Relaxed structures from a DFT study of MoOBr2 adsorbed on Mo(110)

They can include metastable forms and reference structures, such as a clean host or a free molecule. Learned potentials proposed many of the starting structures, and made any amorphous part.

A slab (Br2Mo65O), relaxed in rev-vdW-DF2 with the first 32 atoms held:
68
Lattice="10.9074 0 0 -3.6358 10.2836 0 0 0 22.5" pbc="T T F"
Mo 0 0 6
Mo 2.727 0 6
Mo 5.454 0 6
Mo 8.181 0 6
Mo -0.909 2.571 6
Mo 1.818 2.571 6
Mo 4.545 2.571 6
Mo 7.272 2.571 6
Mo -1.818 5.142 6
Mo 0.909 5.142 6
Mo 3.636 5.142 6
Mo 6.363 5.142 6
Mo -2.727 7.713 6
Mo 0 7.713 6
Mo 2.727 7.713 6
Mo 5.454 7.713 6
Mo 0.909 1.285 8.226
Mo 3.636 1.285 8.226
Mo 6.363 1.285 8.226
Mo 9.089 1.285 8.226
Mo 0 3.856 8.226
Mo 2.727 3.856 8.226
Mo 5.454 3.856 8.226
Mo 8.181 3.856 8.226
Mo -0.909 6.427 8.226
Mo 1.818 6.427 8.226
Mo 4.545 6.427 8.226
Mo 7.272 6.427 8.226
Mo -1.818 8.998 8.226
Mo 0.909 8.998 8.226
Mo 3.636 8.998 8.226
Mo 6.363 8.998 8.226
Mo 8.182 0.007 10.448
Mo 4.512 2.543 10.429
Mo 6.356 5.149 10.447
Mo 5.496 7.746 10.432
Mo 1.819 10.276 10.447
Mo 0.013 0.013 10.49
Mo -0.911 2.579 10.459
Mo 1.8 2.567 10.472
Mo 7.28 2.578 10.457
Mo 0.915 5.14 10.493
Mo 3.624 5.109 10.477
Mo 9.065 5.154 10.488
Mo -2.724 7.731 10.462
Mo -0.002 7.709 10.456
Mo 2.726 7.718 10.454
Mo -0.897 10.281 10.456
Mo 6.375 1.222 12.593
Mo 0.915 1.323 12.579
Mo 3.644 1.299 12.586
Mo 9.081 1.321 12.616
Mo 5.513 3.761 12.615
Mo -0.036 3.881 12.611
Mo -0.899 6.389 12.61
Mo 4.506 6.534 12.565
Mo -1.797 8.929 12.622
Mo 0.902 8.957 12.614
Mo 6.285 9.05 12.613
Mo 3.607 9.052 12.623
Mo 8.223 3.814 12.681
Mo 7.246 6.389 12.743
Mo 1.726 6.479 12.691
Mo 2.872 3.841 12.753
O 6.798 4.748 14.017
Mo 4.716 5.152 14.454
Br 7.61 8.244 14.755
Br 2.183 5.098 15.04

A slab (Br2Mo65O), relaxed in rev-vdW-DF2 with the first 32 atoms held:
68
Lattice="10.9074 0 0 -3.6358 10.2836 0 0 0 22.5" pbc="T T F"
Mo 0 0 6
Mo 2.727 0 6
Mo 5.454 0 6
Mo 8.181 0 6
Mo -0.909 2.571 6
Mo 1.818 2.571 6
Mo 4.545 2.571 6
Mo 7.272 2.571 6
Mo -1.818 5.142 6
Mo 0.909 5.142 6
Mo 3.636 5.142 6
Mo 6.363 5.142 6
Mo -2.727 7.713 6
Mo 0 7.713 6
Mo 2.727 7.713 6
Mo 5.454 7.713 6
Mo 0.909 1.285 8.226
Mo 3.636 1.285 8.226
Mo 6.363 1.285 8.226
Mo 9.089 1.285 8.226
Mo 0 3.856 8.226
Mo 2.727 3.856 8.226
Mo 5.454 3.856 8.226
Mo 8.181 3.856 8.226
Mo -0.909 6.427 8.226
Mo 1.818 6.427 8.226
Mo 4.545 6.427 8.226
Mo 7.272 6.427 8.226
Mo -1.818 8.998 8.226
Mo 0.909 8.998 8.226
Mo 3.636 8.998 8.226
Mo 6.363 8.998 8.226
Mo 4.535 2.556 10.447
Mo 9.987 2.579 10.44
Mo 3.65 5.133 10.448
Mo 6.357 5.148 10.446
Mo 0.921 5.177 10.448
Mo -0.001 0.009 10.48
Mo 2.716 0.008 10.47
Mo 5.436 -0.001 10.471
Mo 7.251 2.548 10.463
Mo 1.82 2.565 10.462
Mo -1.8 5.163 10.482
Mo -2.712 7.728 10.457
Mo -0.007 7.733 10.47
Mo 2.738 7.712 10.484
Mo 5.473 7.707 10.459
Mo 4.535 10.263 10.457
Mo 3.628 1.269 12.617
Mo 6.331 1.298 12.629
Mo 0.094 3.845 12.619
Mo 2.784 3.833 12.601
Mo 5.387 3.896 12.632
Mo 8.102 3.853 12.589
Mo 1.858 6.431 12.562
Mo 4.506 6.455 12.617
Mo 7.232 6.461 12.642
Mo -1.815 8.985 12.623
Mo 0.866 8.981 12.597
Mo 3.654 8.994 12.569
Mo 6.397 8.964 12.613
Mo 0.901 1.304 12.672
Mo 9.156 1.279 12.677
Mo -0.966 6.376 12.739
O -0.521 4.992 14.249
Mo 9.475 3.197 14.485
Br 6.834 4.829 14.782
Br 7.856 1.096 15.016

A slab (Br2Mo65O), relaxed in rev-vdW-DF2 with the first 32 atoms held:
68
Lattice="10.9074 0 0 -3.6358 10.2836 0 0 0 22.5" pbc="T T F"
Mo 0 0 6
Mo 2.727 0 6
Mo 5.454 0 6
Mo 8.181 0 6
Mo -0.909 2.571 6
Mo 1.818 2.571 6
Mo 4.545 2.571 6
Mo 7.272 2.571 6
Mo -1.818 5.142 6
Mo 0.909 5.142 6
Mo 3.636 5.142 6
Mo 6.363 5.142 6
Mo -2.727 7.713 6
Mo 0 7.713 6
Mo 2.727 7.713 6
Mo 5.454 7.713 6
Mo 0.909 1.285 8.226
Mo 3.636 1.285 8.226
Mo 6.363 1.285 8.226
Mo 9.089 1.285 8.226
Mo 0 3.856 8.226
Mo 2.727 3.856 8.226
Mo 5.454 3.856 8.226
Mo 8.181 3.856 8.226
Mo -0.909 6.427 8.226
Mo 1.818 6.427 8.226
Mo 4.545 6.427 8.226
Mo 7.272 6.427 8.226
Mo -1.818 8.998 8.226
Mo 0.909 8.998 8.226
Mo 3.636 8.998 8.226
Mo 6.363 8.998 8.226
Mo 7.24 2.558 10.433
Mo 0.923 5.145 10.437
Mo 0.004 7.75 10.424
Mo 0.01 0.002 10.476
Mo 2.71 0.013 10.463
Mo 5.449 0.002 10.467
Mo 8.18 0.007 10.46
Mo 1.814 2.571 10.473
Mo 4.536 2.556 10.453
Mo 9.991 2.573 10.478
Mo -1.817 5.144 10.455
Mo 3.645 5.13 10.472
Mo 6.359 5.141 10.487
Mo -2.708 7.723 10.482
Mo 2.732 7.713 10.451
Mo 5.458 7.707 10.479
Mo 0.926 1.196 12.62
Mo 3.611 1.258 12.608
Mo 6.36 1.343 12.589
Mo 9.071 1.29 12.604
Mo 2.709 3.847 12.583
Mo 8.219 3.866 12.637
Mo -0.811 6.397 12.575
Mo 1.85 6.426 12.594
Mo 0.909 9.006 12.552
Mo 3.632 9.005 12.619
Mo 6.278 9.044 12.592
Mo 0.045 3.812 12.73
Mo 5.498 3.846 12.654
Mo 4.465 6.489 12.653
Mo -1.885 8.927 12.705
Mo 7.194 6.485 12.751
O -2.156 7.139 14.012
Mo -1.633 5.158 14.476
Br 5.578 5.517 14.803
Br -0.01 3.456 15.407

A slab (Br2Mo65O), relaxed in rev-vdW-DF2 with the first 32 atoms held:
68
Lattice="10.9074 0 0 -3.6358 10.2836 0 0 0 22.5" pbc="T T F"
Mo 0 0 6
Mo 2.727 0 6
Mo 5.454 0 6
Mo 8.181 0 6
Mo -0.909 2.571 6
Mo 1.818 2.571 6
Mo 4.545 2.571 6
Mo 7.272 2.571 6
Mo -1.818 5.142 6
Mo 0.909 5.142 6
Mo 3.636 5.142 6
Mo 6.363 5.142 6
Mo -2.727 7.713 6
Mo 0 7.713 6
Mo 2.727 7.713 6
Mo 5.454 7.713 6
Mo 0.909 1.285 8.226
Mo 3.636 1.285 8.226
Mo 6.363 1.285 8.226
Mo 9.089 1.285 8.226
Mo 0 3.856 8.226
Mo 2.727 3.856 8.226
Mo 5.454 3.856 8.226
Mo 8.181 3.856 8.226
Mo -0.909 6.427 8.226
Mo 1.818 6.427 8.226
Mo 4.545 6.427 8.226
Mo 7.272 6.427 8.226
Mo -1.818 8.998 8.226
Mo 0.909 8.998 8.226
Mo 3.636 8.998 8.226
Mo 6.363 8.998 8.226
Mo 5.47 0.009 10.445
Mo 9.072 5.112 10.431
Mo 1.815 2.571 10.458
Mo 4.546 2.576 10.471
Mo 7.274 2.555 10.463
Mo 9.996 2.569 10.453
Mo 0.914 5.143 10.468
Mo 3.633 5.149 10.457
Mo 6.361 5.14 10.478
Mo -0.006 7.736 10.456
Mo 2.701 7.733 10.486
Mo 5.444 7.71 10.453
Mo 8.175 7.703 10.476
Mo -0.879 10.281 10.464
Mo 4.556 10.272 10.468
Mo 7.267 10.281 10.457
Mo 0.89 1.319 12.598
Mo 3.663 1.291 12.569
Mo 6.372 1.289 12.598
Mo 9.091 1.306 12.605
Mo 0.063 3.804 12.605
Mo 8.238 3.834 12.618
Mo 2.739 3.865 12.619
Mo 5.431 3.85 12.585
Mo -0.892 6.386 12.607
Mo 1.83 6.386 12.613
Mo 4.521 6.425 12.612
Mo 7.181 6.434 12.599
Mo 3.661 9.003 12.599
Mo -1.833 9.051 12.637
Mo 6.351 9.031 12.662
Mo 0.933 9.004 12.823
Mo -0.675 7.78 14.608
Br 8.386 5.602 14.847
O 0.852 8.803 14.814
Br -2.976 9.232 15.039

A slab (Br2Mo65O), relaxed in rev-vdW-DF2 with the first 32 atoms held:
68
Lattice="10.9074 0 0 -3.6358 10.2836 0 0 0 22.5" pbc="T T F"
Mo 0 0 6
Mo 2.727 0 6
Mo 5.454 0 6
Mo 8.181 0 6
Mo -0.909 2.571 6
Mo 1.818 2.571 6
Mo 4.545 2.571 6
Mo 7.272 2.571 6
Mo -1.818 5.142 6
Mo 0.909 5.142 6
Mo 3.636 5.142 6
Mo 6.363 5.142 6
Mo -2.727 7.713 6
Mo 0 7.713 6
Mo 2.727 7.713 6
Mo 5.454 7.713 6
Mo 0.909 1.285 8.226
Mo 3.636 1.285 8.226
Mo 6.363 1.285 8.226
Mo 9.089 1.285 8.226
Mo 0 3.856 8.226
Mo 2.727 3.856 8.226
Mo 5.454 3.856 8.226
Mo 8.181 3.856 8.226
Mo -0.909 6.427 8.226
Mo 1.818 6.427 8.226
Mo 4.545 6.427 8.226
Mo 7.272 6.427 8.226
Mo -1.818 8.998 8.226
Mo 0.909 8.998 8.226
Mo 3.636 8.998 8.226
Mo 6.363 8.998 8.226
Mo 7.228 2.526 10.406
Mo -0.878 2.555 10.433
Mo 2.724 0.004 10.482
Mo 8.172 0.003 10.471
Mo 10.895 0.017 10.456
Mo 1.825 2.579 10.468
Mo 4.535 2.559 10.464
Mo 0.907 5.148 10.468
Mo 3.644 5.141 10.493
Mo 6.36 5.138 10.476
Mo -1.809 5.182 10.453
Mo -2.716 7.729 10.467
Mo 0.011 7.707 10.479
Mo 2.736 7.703 10.469
Mo 5.444 7.72 10.451
Mo 1.801 10.262 10.458
Mo 8.272 3.751 12.484
Mo 0.884 1.301 12.615
Mo 3.678 1.307 12.601
Mo 6.327 1.318 12.642
Mo 0.028 3.841 12.626
Mo 2.708 3.866 12.589
Mo 1.757 6.422 12.631
Mo 7.221 6.575 12.639
Mo 3.636 8.949 12.601
Mo -1.817 9.049 12.559
Mo 0.892 8.974 12.604
Mo 6.312 9.051 12.609
Mo 9.126 1.216 12.688
Mo 5.553 3.895 12.674
Mo 4.497 6.471 12.694
Mo -0.901 6.327 12.756
O 8.542 6.515 14.239
Mo 7.722 4.743 14.491
Br 7.668 1.909 14.942
Br 5.055 5.045 15.035

A slab (Br2Mo65O), relaxed in rev-vdW-DF2 with the first 32 atoms held:
68
Lattice="10.9074 0 0 -3.6358 10.2836 0 0 0 22.5" pbc="T T F"
Mo 0 0 6
Mo 2.727 0 6
Mo 5.454 0 6
Mo 8.181 0 6
Mo -0.909 2.571 6
Mo 1.818 2.571 6
Mo 4.545 2.571 6
Mo 7.272 2.571 6
Mo -1.818 5.142 6
Mo 0.909 5.142 6
Mo 3.636 5.142 6
Mo 6.363 5.142 6
Mo -2.727 7.713 6
Mo 0 7.713 6
Mo 2.727 7.713 6
Mo 5.454 7.713 6
Mo 0.909 1.285 8.226
Mo 3.636 1.285 8.226
Mo 6.363 1.285 8.226
Mo 9.089 1.285 8.226
Mo 0 3.856 8.226
Mo 2.727 3.856 8.226
Mo 5.454 3.856 8.226
Mo 8.181 3.856 8.226
Mo -0.909 6.427 8.226
Mo 1.818 6.427 8.226
Mo 4.545 6.427 8.226
Mo 7.272 6.427 8.226
Mo -1.818 8.998 8.226
Mo 0.909 8.998 8.226
Mo 3.636 8.998 8.226
Mo 6.363 8.998 8.226
Mo 5.481 0.022 10.427
Mo 4.543 2.583 10.449
Mo 0.88 5.095 10.434
Mo 3.654 5.141 10.447
Mo 9.086 5.124 10.439
Mo 8.199 0.005 10.471
Mo 10.001 2.547 10.491
Mo 1.816 2.562 10.473
Mo 7.275 2.58 10.458
Mo 6.36 5.15 10.46
Mo -2.71 7.701 10.479
Mo 0.001 7.681 10.461
Mo 2.737 7.744 10.478
Mo 5.444 7.717 10.499
Mo -0.929 10.277 10.462
Mo 7.272 10.26 10.455
Mo 3.687 1.309 12.594
Mo 6.36 1.276 12.584
Mo 9.068 1.269 12.584
Mo -0.09 3.918 12.617
Mo 5.438 3.886 12.618
Mo 8.199 3.895 12.605
Mo 1.878 6.318 12.557
Mo 7.311 6.427 12.598
Mo 6.404 8.978 12.601
Mo 0.868 9.099 12.624
Mo 0.953 1.234 12.653
Mo 2.78 3.767 12.656
Mo 4.64 6.38 12.691
Mo -0.859 6.472 12.718
Mo 3.518 8.999 12.749
Mo -1.858 9.064 12.68
O -0.439 8.069 14.006
Mo 1.631 7.681 14.453
Br 1.204 2.979 14.72
Br 4.163 7.742 15.046

A slab (Br2Mo65O), relaxed in rev-vdW-DF2 with the first 32 atoms held:
68
Lattice="10.9074 0 0 -3.6358 10.2836 0 0 0 22.5" pbc="T T F"
Mo 0 0 6
Mo 2.727 0 6
Mo 5.454 0 6
Mo 8.181 0 6
Mo -0.909 2.571 6
Mo 1.818 2.571 6
Mo 4.545 2.571 6
Mo 7.272 2.571 6
Mo -1.818 5.142 6
Mo 0.909 5.142 6
Mo 3.636 5.142 6
Mo 6.363 5.142 6
Mo -2.727 7.713 6
Mo 0 7.713 6
Mo 2.727 7.713 6
Mo 5.454 7.713 6
Mo 0.909 1.285 8.226
Mo 3.636 1.285 8.226
Mo 6.363 1.285 8.226
Mo 9.089 1.285 8.226
Mo 0 3.856 8.226
Mo 2.727 3.856 8.226
Mo 5.454 3.856 8.226
Mo 8.181 3.856 8.226
Mo -0.909 6.427 8.226
Mo 1.818 6.427 8.226
Mo 4.545 6.427 8.226
Mo 7.272 6.427 8.226
Mo -1.818 8.998 8.226
Mo 0.909 8.998 8.226
Mo 3.636 8.998 8.226
Mo 6.363 8.998 8.226
Mo 0.036 0.029 10.422
Mo 3.633 5.113 10.45
Mo -0.882 10.28 10.447
Mo 8.182 0.017 10.451
Mo 4.557 2.55 10.462
Mo -0.906 2.586 10.454
Mo 1.825 2.574 10.471
Mo 7.269 2.562 10.47
Mo 0.9 5.144 10.456
Mo 6.358 5.134 10.471
Mo 9.076 5.146 10.472
Mo -2.72 7.727 10.484
Mo -0.004 7.723 10.474
Mo 2.724 7.688 10.457
Mo 5.441 7.698 10.466
Mo 1.83 10.28 10.479
Mo 6.378 9.081 12.539
Mo 3.632 1.248 12.614
Mo 0.925 1.279 12.562
Mo 9.098 1.296 12.627
Mo 0.017 3.848 12.621
Mo 5.52 3.845 12.646
Mo 2.72 3.856 12.564
Mo 8.219 3.884 12.593
Mo -0.837 6.362 12.599
Mo 1.816 6.419 12.622
Mo 0.83 8.984 12.6
Mo 6.313 1.309 12.656
Mo 4.475 6.446 12.672
Mo 7.341 6.419 12.735
Mo -1.834 8.952 12.724
Mo 3.638 8.962 12.689
O 7.57 8.127 13.981
Mo 5.297 8.071 14.453
Br 7.774 0.293 14.88
Br 5.709 5.453 14.96
